Relaxed structures: P6/mmm NdGa2(0001) on F-43m GaSb(111)B

4 cells of NdGa2(0001) on 4 of GaSb(111)B, with [2-1-10] along [10-1]; the film is strained by +2.1% and +2.1% in the plane and −2.3% along its normal. The learned potential PET-MAD placed the film on the substrate, for up to three pairs of terminations. DFT then relaxed up to 6 Å on each side of the interface, with the rest of the substrate held and the rest of the film rigid, and the same atoms of each slab alone.

The interface (52 Ga, 12 Nd and 28 Sb atoms), relaxed in r2SCAN+rVV10:
92
Lattice="8.6404 0 0 4.3202 7.4828 0 0 0 48" pbc="T T F"
Sb 4.318 0.326 6.841
Ga 8.636 2.682 6.792
Sb 2.438 3.577 6.834
Sb 6.2 3.583 6.836
Ga 6.646 6.14 6.793
Ga 10.627 6.137 6.792
Sb 12.957 7.48 6.929
Ga 4.323 0.011 9.512
Ga 2.167 3.743 9.508
Ga 6.475 3.743 9.509
Ga 0.002 0.004 9.615
Sb 8.641 4.994 10.433
Sb 2.172 1.258 10.463
Sb 6.473 1.259 10.463
Sb 4.321 4.982 10.462
Ga 2.16 1.247 13.092
Ga 6.48 1.247 13.092
Ga 4.32 4.989 13.092
Ga 8.64 4.989 13.092
Sb 4.32 2.494 13.974
Sb 8.64 2.494 13.974
Sb 6.48 6.236 13.974
Sb 10.801 6.236 13.974
Ga 4.32 2.494 16.62
Ga 8.64 2.494 16.62
Ga 6.48 6.236 16.62
Ga 10.801 6.236 16.62
Sb 0 0 17.502
Sb 4.32 0 17.502
Sb 2.16 3.741 17.502
Sb 6.48 3.741 17.502
Ga 0 0 20.147
Ga 4.32 0 20.147
Ga 2.16 3.741 20.147
Ga 6.48 3.741 20.147
Sb 2.16 1.247 21.029
Sb 6.48 1.247 21.029
Sb 4.32 4.989 21.029
Sb 8.64 4.989 21.029
Ga 2.16 1.247 23.675
Ga 6.48 1.247 23.675
Ga 4.32 4.989 23.675
Ga 8.64 4.989 23.675
Sb 4.322 2.496 24.562
Sb 8.641 2.494 24.555
Sb 6.48 6.237 24.555
Sb 10.802 6.237 24.557
Ga 4.342 2.508 27.188
Ga 8.646 2.498 27.18
Ga 6.486 6.241 27.181
Ga 10.811 6.244 27.182
Sb 6.502 3.755 28.248
Sb 10.81 3.77 28.215
Sb 8.669 7.48 28.216
Sb 12.953 7.48 28.239
Nd 4.204 2.43 30.417
Nd 8.729 2.446 30.418
Nd 6.48 6.339 30.419
Nd 10.79 6.231 30.496
Ga 6.451 3.727 31.844
Ga 2.151 1.244 32.417
Ga 6.469 1.264 32.506
Ga 4.327 4.974 32.506
Ga 8.599 4.968 32.487
Ga 10.791 3.745 32.703
Ga 8.637 7.476 32.702
Ga 12.952 7.481 32.666
Ga 6.482 3.745 34.289
Nd 4.094 2.366 34.789
Nd 8.874 2.366 34.802
Nd 10.79 6.233 34.788
Nd 6.484 6.507 34.803
Ga 0.002 0.004 36.925
Ga 4.322 0.004 36.925
Ga 2.162 1.251 36.925
Ga 6.483 1.251 36.925
Ga 2.162 3.745 36.925
Ga 6.483 3.745 36.925
Ga 4.323 4.993 36.925
Ga 8.643 4.993 36.925
Nd 4.329 2.497 39.118
Nd 8.649 2.497 39.118
Nd 6.489 6.239 39.118
Nd 10.809 6.239 39.118
Ga 2.164 1.242 40.96
Ga 6.484 1.242 40.96
Ga 2.164 3.737 40.96
Ga 6.484 3.737 40.96
Ga 4.324 4.983 40.96
Ga 8.644 4.983 40.96
Ga 4.324 7.478 40.96
Ga 8.645 7.478 40.96

The strained slab of P6/mmm NdGa2(0001) alone (24 Ga and 12 Nd atoms), relaxed in r2SCAN+rVV10:
36
Lattice="8.6404 0 0 4.3202 7.4828 0 0 0 24" pbc="T T F"
Nd 4.305 2.498 7.118
Nd 8.631 2.495 7.118
Nd 6.465 6.245 7.118
Nd 10.792 6.242 7.118
Ga 4.311 0.006 8.969
Ga 8.631 0.006 8.972
Ga 2.146 1.251 8.968
Ga 6.466 1.252 8.965
Ga 6.471 3.748 8.966
Ga 10.791 3.749 8.969
Ga 4.307 4.992 8.967
Ga 8.626 4.993 8.963
Nd 4.308 2.499 11.131
Nd 8.628 2.499 11.131
Nd 6.468 6.24 11.131
Nd 10.788 6.24 11.131
Ga 4.308 0.005 13.142
Ga 8.628 0.005 13.142
Ga 2.148 1.252 13.142
Ga 6.468 1.252 13.142
Ga 6.468 3.746 13.142
Ga 10.788 3.746 13.142
Ga 4.308 4.994 13.142
Ga 8.628 4.994 13.142
Nd 4.314 2.498 15.336
Nd 8.634 2.498 15.336
Nd 6.474 6.239 15.336
Nd 10.794 6.239 15.336
Ga 2.149 1.243 17.177
Ga 6.469 1.243 17.177
Ga 6.47 3.738 17.177
Ga 10.79 3.738 17.177
Ga 4.309 4.984 17.177
Ga 8.63 4.984 17.177
Ga 8.63 7.479 17.177
Ga 12.95 7.479 17.177

The interface (52 Ga, 12 Nd and 28 Sb atoms), relaxed in r2SCAN+rVV10:
92
Lattice="8.6404 0 0 4.3202 7.4828 0 0 0 50.4" pbc="T T F"
Sb 6.478 1.235 7.063
Ga 4.654 0.198 8.964
Ga 8.288 0.194 8.971
Ga 6.475 3.336 8.963
Ga 10.794 3.743 9.511
Sb 2.151 1.15 9.714
Sb 4.403 5.038 9.714
Sb 8.547 5.038 9.712
Sb 6.47 1.244 10.536
Ga 2.161 1.214 12.476
Ga 4.349 5.005 12.479
Ga 8.612 5.005 12.477
Ga 6.483 1.248 13.056
Sb 4.32 2.494 13.492
Sb 8.64 2.494 13.492
Sb 6.48 6.236 13.492
Sb 10.801 6.236 13.492
Ga 4.32 2.494 16.137
Ga 8.64 2.494 16.137
Ga 6.48 6.236 16.137
Ga 10.801 6.236 16.137
Sb 0 0 17.019
Sb 4.32 0 17.019
Sb 2.16 3.741 17.019
Sb 6.48 3.741 17.019
Ga 0 0 19.665
Ga 4.32 0 19.665
Ga 2.16 3.741 19.665
Ga 6.48 3.741 19.665
Sb 2.16 1.247 20.547
Sb 6.48 1.247 20.547
Sb 4.32 4.989 20.547
Sb 8.64 4.989 20.547
Ga 2.16 1.247 23.192
Ga 6.48 1.247 23.192
Ga 4.32 4.989 23.192
Ga 8.64 4.989 23.192
Sb 4.32 2.494 24.074
Sb 8.64 2.494 24.074
Sb 6.48 6.236 24.074
Sb 10.801 6.236 24.074
Ga 4.282 2.471 26.712
Ga 8.678 2.475 26.711
Ga 6.483 6.276 26.709
Ga 10.832 6.254 26.82
Sb 6.482 3.74 27.467
Sb 0.07 0.038 27.722
Sb 4.295 0.014 27.67
Sb 2.162 3.712 27.669
Ga 6.455 3.721 30.093
Ga 3.782 0.3 30.337
Ga 2.155 3.121 30.335
Ga 0.72 0.412 30.385
Sb 6.507 1.122 30.683
Sb 8.695 5.016 30.738
Sb 4.231 5.068 30.683
Nd 4.325 2.492 32.676
Nd 8.617 2.498 32.7
Nd 6.476 6.207 32.7
Nd 10.802 6.231 32.745
Ga 2.156 3.733 34.747
Ga 6.479 3.735 34.651
Ga 8.636 7.476 34.747
Ga 2.148 1.235 34.823
Ga 12.951 7.472 34.77
Ga 6.467 1.245 35.002
Ga 4.316 4.97 35.002
Ga 8.625 4.974 35.02
Nd 4.293 2.473 36.972
Nd 8.631 2.476 36.972
Nd 6.464 6.228 36.972
Nd 10.787 6.222 36.979
Ga 2.14 1.231 39.033
Ga 6.46 1.231 39.033
Ga 6.46 3.725 39.033
Ga 10.78 3.725 39.033
Ga 4.3 4.972 39.033
Ga 8.62 4.972 39.033
Ga 8.62 7.467 39.033
Ga 12.941 7.467 39.033
Nd 4.306 2.477 41.227
Nd 8.626 2.477 41.227
Nd 6.466 6.218 41.227
Nd 10.787 6.218 41.227
Ga 2.142 1.222 43.069
Ga 6.462 1.222 43.069
Ga 6.462 3.716 43.069
Ga 10.782 3.716 43.069
Ga 4.302 4.963 43.069
Ga 8.622 4.963 43.069
Ga 8.622 7.458 43.069
Ga 12.943 7.458 43.069

The interface (52 Ga, 12 Nd and 28 Sb atoms), relaxed in r2SCAN+rVV10:
92
Lattice="8.6404 0 0 4.3202 7.4828 0 0 0 48" pbc="T T F"
Ga 8.636 2.682 6.608
Sb 2.438 3.577 6.65
Ga 6.646 6.14 6.609
Ga 10.627 6.137 6.608
Sb 4.318 0.326 6.657
Sb 6.2 3.583 6.652
Sb 12.957 7.48 6.745
Ga 4.323 0.011 9.328
Ga 2.167 3.743 9.324
Ga 6.475 3.743 9.325
Ga 0.002 0.004 9.431
Sb 8.641 4.994 10.249
Sb 2.172 1.258 10.279
Sb 6.473 1.259 10.28
Sb 4.321 4.982 10.279
Ga 2.16 1.247 12.909
Ga 6.48 1.247 12.909
Ga 4.32 4.989 12.909
Ga 8.64 4.989 12.909
Sb 4.32 2.494 13.79
Sb 8.64 2.494 13.79
Sb 6.48 6.236 13.79
Sb 10.801 6.236 13.79
Ga 4.32 2.494 16.436
Ga 8.64 2.494 16.436
Ga 6.48 6.236 16.436
Ga 10.801 6.236 16.436
Sb 0 0 17.318
Sb 4.32 0 17.318
Sb 2.16 3.741 17.318
Sb 6.48 3.741 17.318
Ga 0 0 19.963
Ga 4.32 0 19.963
Ga 2.16 3.741 19.963
Ga 6.48 3.741 19.963
Sb 2.16 1.247 20.845
Sb 6.48 1.247 20.845
Sb 4.32 4.989 20.845
Sb 8.64 4.989 20.845
Ga 2.16 1.247 23.491
Ga 6.48 1.247 23.491
Ga 4.32 4.989 23.491
Ga 8.64 4.989 23.491
Sb 4.323 2.495 24.378
Sb 8.644 2.496 24.369
Sb 6.48 6.235 24.374
Sb 10.803 6.237 24.378
Ga 4.321 2.526 27.022
Ga 8.691 2.519 27.008
Ga 10.832 6.215 27.022
Ga 6.52 6.254 27.032
Sb 4.397 0.04 27.927
Sb 8.627 0.053 27.935
Sb 6.524 3.694 27.935
Sb 2.181 3.75 27.963
Ga 6.428 6.197 29.704
Ga 2.167 3.738 30.621
Ga 4.359 0.015 30.655
Ga 8.59 0.038 30.672
Ga 6.494 3.667 30.672
Ga 2.159 1.262 31.11
Ga 4.303 4.971 31.133
Ga 8.659 4.968 31.109
Ga 6.467 1.232 31.182
Nd 4.296 2.483 32.766
Nd 8.649 2.492 32.78
Nd 6.477 6.226 32.789
Nd 10.785 6.208 32.766
Ga 2.15 1.234 34.865
Ga 6.47 1.234 34.865
Ga 6.47 3.729 34.865
Ga 10.791 3.729 34.865
Ga 4.31 4.976 34.865
Ga 8.63 4.976 34.865
Ga 8.63 7.47 34.865
Ga 12.951 7.47 34.865
Nd 4.318 2.48 37.02
Nd 8.638 2.48 37.02
Nd 6.478 6.222 37.02
Nd 10.798 6.222 37.02
Ga 2.153 1.229 39.308
Ga 6.473 1.229 39.308
Ga 2.152 3.724 39.333
Ga 6.473 3.724 39.333
Ga 4.313 4.97 39.308
Ga 8.633 4.97 39.308
Ga 4.312 7.466 39.333
Ga 8.633 7.466 39.333
Nd 4.311 2.481 41.214
Nd 8.631 2.481 41.214
Nd 6.471 6.223 41.214
Nd 10.791 6.223 41.214

The strained slab of P6/mmm NdGa2(0001) alone (24 Ga and 12 Nd atoms), relaxed in r2SCAN+rVV10:
36
Lattice="8.6404 0 0 4.3202 7.4828 0 0 0 24" pbc="T T F"
Ga 2.164 1.238 6.936
Ga 6.484 1.238 6.936
Ga 2.175 3.739 6.935
Ga 6.495 3.739 6.935
Ga 4.324 4.979 6.936
Ga 8.644 4.979 6.936
Ga 4.335 7.48 6.935
Ga 8.655 7.48 6.935
Nd 4.329 2.488 8.695
Nd 8.65 2.488 8.695
Nd 6.489 6.23 8.695
Nd 10.81 6.23 8.695
Ga 2.168 1.242 10.843
Ga 6.489 1.242 10.843
Ga 2.168 3.736 10.843
Ga 6.489 3.736 10.843
Ga 4.329 4.983 10.843
Ga 8.649 4.983 10.843
Ga 4.329 7.478 10.843
Ga 8.649 7.478 10.843
Nd 4.336 2.488 12.998
Nd 8.656 2.488 12.998
Nd 6.496 6.229 12.998
Nd 10.816 6.229 12.998
Ga 2.171 1.236 15.286
Ga 6.492 1.236 15.286
Ga 2.171 3.732 15.311
Ga 6.491 3.732 15.311
Ga 4.332 4.978 15.286
Ga 8.652 4.978 15.286
Ga 4.331 7.473 15.311
Ga 8.651 7.473 15.311
Nd 4.329 2.489 17.192
Nd 8.649 2.489 17.192
Nd 6.489 6.23 17.192
Nd 10.809 6.23 17.192
